Relaxed crystal structures

SrPb2Bi2 (R-3m), relaxed in r2SCAN+rVV10:
{"group": "R-3m", "cell": {"a": 4.675, "c": 28.472}, "sites": [["Sr", "3a", 0, 0, 0], ["Bi", "6c", 0, 0, 0.4054], ["Pb", "6c", 0, 0, 0.2073]]}

CaPb2Po3 (P-3m1), relaxed in r2SCAN+rVV10:
{"group": "P-3m1", "cell": {"a": 4.658, "c": 11.46}, "sites": [["Ca", "1a", 0, 0, 0], ["Po", "2d", "1/3", "2/3", 0.1616], ["Pb", "2d", "1/3", "2/3", 0.6678], ["Po", "1b", 0, 0, 0.5]]}
